Relaxed structures: Rb2PdH6

In Rb2PdH6, every Rb atom was replaced by K or Cs. Each began in the structure of Rb2PdH6, and the atoms and the lattice relaxed within its symmetry.

Rb2PdH6 (Fm-3m), relaxed in r2SCAN+D3(BJ)-ATM:
{"group": "Fm-3m", "cell": {"a": 8.45}, "sites": [["H", "24e", 0, 0, 0.1927], ["Pd", "4a", 0, 0, 0], ["Rb", "8c", 0.25, 0.25, 0.25]]}

K2PdH6 (Fm-3m), relaxed in r2SCAN+D3(BJ)-ATM:
{"group": "Fm-3m", "cell": {"a": 8.056}, "sites": [["H", "24e", 0, 0, 0.202], ["K", "8c", 0.25, 0.25, 0.25], ["Pd", "4a", 0, 0, 0]]}

Cs2PdH6 (Fm-3m), relaxed in r2SCAN+D3(BJ)-ATM:
{"group": "Fm-3m", "cell": {"a": 8.929}, "sites": [["Cs", "8c", 0.25, 0.25, 0.25], ["H", "24e", 0, 0, 0.1825], ["Pd", "4a", 0, 0, 0]]}

K2PdH6 (Fm-3m), held on the lattice of Rb2PdH6, relaxed in r2SCAN:
{"group": "Fm-3m", "cell": {"a": 8.526}, "sites": [["H", "24e", 0, 0, 0.1914], ["K", "8c", 0.25, 0.25, 0.25], ["Pd", "4a", 0, 0, 0]]}

K2PdH6 (Fm-3m), held on the lattice of Rb2PdH6, relaxed in PBEsol:
{"group": "Fm-3m", "cell": {"a": 8.451}, "sites": [["H", "24e", 0, 0, 0.1934], ["K", "8c", 0.25, 0.25, 0.25], ["Pd", "4a", 0, 0, 0]]}

K2PdH6 (Fm-3m), held on the lattice of Rb2PdH6, relaxed in r2SCAN+D3(BJ)-ATM:
{"group": "Fm-3m", "cell": {"a": 8.45}, "sites": [["H", "24e", 0, 0, 0.1931], ["K", "8c", 0.25, 0.25, 0.25], ["Pd", "4a", 0, 0, 0]]}
